Relaxed crystal structures

AlMoF6 (R-3), relaxed in r2SCAN:
{"group": "R-3", "cell": {"a": 5.036, "c": 13.419}, "sites": [["Mo", "3a", 0, 0, 0], ["Al", "3b", 0, 0, 0.5], ["F", "18f", 0.0249, 0.393, 0.2444]]}

CrVF6 (R-3), relaxed in r2SCAN:
{"group": "R-3", "cell": {"a": 4.978, "c": 13.363}, "sites": [["V", "3a", 0, 0, 0], ["Cr", "3b", 0, 0, 0.5], ["F", "18f", 0.0015, 0.3744, 0.249]]}
